Relaxed structures: Mo2C on InGaAs2(110)

The contact is strained to fit the semiconductor's face, in one or more orientations, and the learned potential PET-MAD chose the terminations. DFT then relaxed each cell, with the semiconductor's middle held.

A periodic cell with two interfaces (As55C36Ga29In24Mo84), relaxed in r2SCAN:
228
Lattice="0 5.9201 0 -16.6166 0 0 3.9028 2.9815 43.1693" pbc="T T T"
As -14.539 1.363 1.038
As -10.385 1.363 1.038
As -6.231 1.363 1.038
As -2.077 1.363 1.038
Ga -12.462 5.92 1.038
Ga -8.308 5.92 1.038
Ga -4.154 5.92 1.038
Ga 0 5.92 1.038
In -14.539 2.96 3.116
In -10.385 2.96 3.116
In -6.231 2.96 3.116
In -2.077 2.96 3.116
As -12.462 4.557 3.116
As -8.308 4.557 3.116
As -4.154 4.557 3.116
As 0 4.557 3.116
As -14.54 1.363 5.193
As -10.385 1.363 5.193
As -6.231 1.363 5.193
As -2.077 1.363 5.193
Ga -12.462 5.92 5.193
Ga -8.308 5.92 5.193
Ga -4.154 5.92 5.193
Ga 0 5.92 5.193
As -8.33 4.523 7.241
As -4.106 4.563 7.239
As -0.053 4.552 7.23
In -10.401 2.901 7.313
In -2.084 2.898 7.349
In -14.558 3.001 7.269
In -6.206 3.002 7.253
As -12.45 4.546 7.261
As -6.171 1.287 9.242
Ga -0.135 6 9.224
As -14.615 1.295 9.262
Ga -12.547 5.888 9.345
Ga -8.242 5.888 9.291
Ga -4.016 5.993 9.252
As -10.386 1.248 9.385
As -2.078 1.56 9.615
In -6.052 2.889 11.242
In -10.404 3.076 11.229
As -12.687 4.326 11.243
As -0.056 4.653 11.248
As -8.166 4.451 11.281
As -4.141 4.643 11.297
In -14.844 2.775 11.365
In -2.071 3.121 12.242
Ga -5.035 5.55 13.389
Ga 0.671 5.457 13.423
As -13.024 1.437 13.619
Ga -13.159 4.662 13.627
Ga -7.792 5.128 13.634
As -10.319 5.898 13.681
As -5.26 2.187 13.775
As -10.203 2.727 13.829
As 0.52 2.233 13.924
As -2.35 5.453 14.076
Mo -1.354 3.309 15.309
Mo -4.149 4.145 15.458
Mo -14.989 4.273 15.518
Mo -14.548 1.192 15.647
Mo -3.661 1.21 15.637
Mo -12.109 2.866 15.559
Mo -9.453 4.309 15.572
Mo -6.457 6.089 15.58
Mo -9.356 1.316 15.731
Mo -6.723 2.894 15.684
Mo -12.009 5.916 15.654
Mo -0.628 6.32 15.677
C -0.167 4.409 16.63
C -13.957 2.887 16.72
C -2.914 2.928 16.656
C -5.755 4.418 16.731
C -8.476 2.928 16.811
C -11.192 4.357 16.776
Mo -1.89 1.418 17.79
Mo -4.638 5.91 17.782
Mo -12.951 1.395 17.901
Mo -7.452 1.419 17.906
Mo -4.721 2.938 17.907
Mo 0.816 2.901 17.854
Mo -13.017 4.352 17.89
Mo -7.484 4.393 17.946
Mo -1.939 4.365 17.872
Mo -10.215 5.899 17.882
Mo 0.861 5.856 17.89
Mo -10.279 2.903 17.952
C -5.607 1.409 19.043
C -0.1 1.416 19.044
C -2.843 5.885 19.014
C -11.172 1.386 19.108
C -13.936 5.865 19.065
C -8.403 5.888 19.1
Mo 1.71 1.408 20.213
Mo -12.127 2.909 20.235
Mo -6.594 2.947 20.178
Mo -1.08 2.937 20.161
Mo -9.361 4.371 20.239
Mo -3.824 4.36 20.16
Mo 1.713 4.363 20.203
Mo -1.052 5.888 20.214
Mo -3.807 7.31 20.209
Mo -9.364 1.4 20.264
Mo -12.154 5.865 20.26
Mo -6.568 5.91 20.253
C -13.963 2.913 21.397
C -8.4 2.937 21.396
C -2.87 2.93 21.362
C -11.186 4.357 21.411
C -5.619 4.372 21.374
C -0.107 4.358 21.367
Mo -4.662 2.92 22.549
Mo -10.209 5.865 22.542
Mo -4.66 5.877 22.529
Mo 0.862 5.869 22.534
Mo -12.991 7.309 22.53
Mo -7.419 7.342 22.526
Mo -1.891 7.343 22.533
Mo -10.22 2.901 22.578
Mo 0.847 2.919 22.576
Mo -12.99 4.344 22.591
Mo -7.422 4.383 22.563
Mo -1.894 4.372 22.566
C -13.957 5.875 23.724
C -8.394 5.894 23.708
C -2.852 5.891 23.707
C -11.188 7.314 23.725
C -5.612 7.332 23.714
C -0.097 7.314 23.725
Mo -9.362 4.353 24.849
Mo -12.146 2.929 24.863
Mo -6.584 2.93 24.859
Mo -1.063 2.922 24.876
Mo -3.821 4.365 24.861
Mo 1.692 4.351 24.877
Mo -12.139 5.888 24.911
Mo -6.587 5.901 24.896
Mo -1.05 5.872 24.901
Mo -9.35 7.319 24.899
Mo -3.81 7.327 24.895
Mo 1.708 7.309 24.921
C -8.393 2.926 26.022
C -11.161 4.375 26.035
C -5.628 4.377 26.016
C -13.947 2.918 26.053
C -2.862 2.933 26.052
C -0.112 4.366 26.071
Mo -10.224 2.944 27.231
Mo -4.685 2.935 27.208
Mo 0.844 2.92 27.245
Mo -7.415 4.371 27.221
Mo -10.209 5.875 27.179
Mo -4.703 5.864 27.2
Mo 0.842 5.853 27.23
Mo -13.032 7.324 27.214
Mo -7.483 7.342 27.178
Mo -1.944 7.345 27.245
Mo -12.947 4.329 27.275
Mo -1.918 4.38 27.274
C -5.683 7.365 28.322
C -13.978 5.847 28.397
C -8.396 5.847 28.392
C -2.928 5.846 28.418
C -11.177 7.3 28.35
C -0.116 7.317 28.395
Mo -12.055 3.015 29.319
Mo -0.993 3.028 29.393
Mo -9.23 4.175 29.398
Mo -3.861 7.425 29.388
Mo -6.539 2.988 29.502
Mo -6.532 5.851 29.453
Mo -9.427 7.239 29.517
Mo 1.869 4.27 29.567
Mo -3.942 4.419 29.633
Mo -12.153 5.874 29.584
Mo -1.127 5.899 29.641
Mo 1.64 7.256 29.578
As -10.126 5.571 31.267
Ga -2.231 7.768 31.343
As 0.813 5.639 31.38
Ga -12.974 7.71 31.448
Ga -8.239 2.438 31.482
As -12.954 4.369 31.473
As -2.208 4.455 31.48
As -5.774 4.675 31.497
Ga -5.011 2.212 31.572
Ga 0.62 2.699 31.577
In -6.439 5.845 33.844
In -2.244 5.928 33.763
In -10.547 5.979 33.836
As -8.435 7.586 33.835
As -0.203 7.739 33.83
In 1.734 5.931 33.911
As -12.738 7.408 33.885
As -4.399 7.51 33.882
Ga -12.695 2.97 35.867
Ga -8.515 2.962 35.92
Ga -4.406 2.98 35.925
As -10.593 4.318 35.857
As -6.471 4.312 35.931
As 1.821 4.299 35.914
As -2.336 4.377 35.886
Ga -0.279 3.022 35.957
In -10.637 5.941 37.977
In -6.483 5.941 37.977
In -2.328 5.941 37.977
In 1.826 5.941 37.977
As -12.714 7.539 37.977
As -8.56 7.539 37.977
As -4.406 7.539 37.977
As -0.251 7.539 37.977
Ga -12.714 2.981 40.054
Ga -8.56 2.981 40.054
Ga -4.406 2.981 40.054
Ga -0.251 2.981 40.054
As -10.637 4.344 40.054
As -6.483 4.344 40.054
As -2.328 4.344 40.054
As 1.826 4.344 40.054
In -10.637 5.941 42.131
In -6.483 5.941 42.131
In -2.328 5.941 42.131
In 1.826 5.941 42.131
As -12.714 7.539 42.131
As -8.56 7.539 42.131
As -4.406 7.539 42.131
As -0.251 7.539 42.131
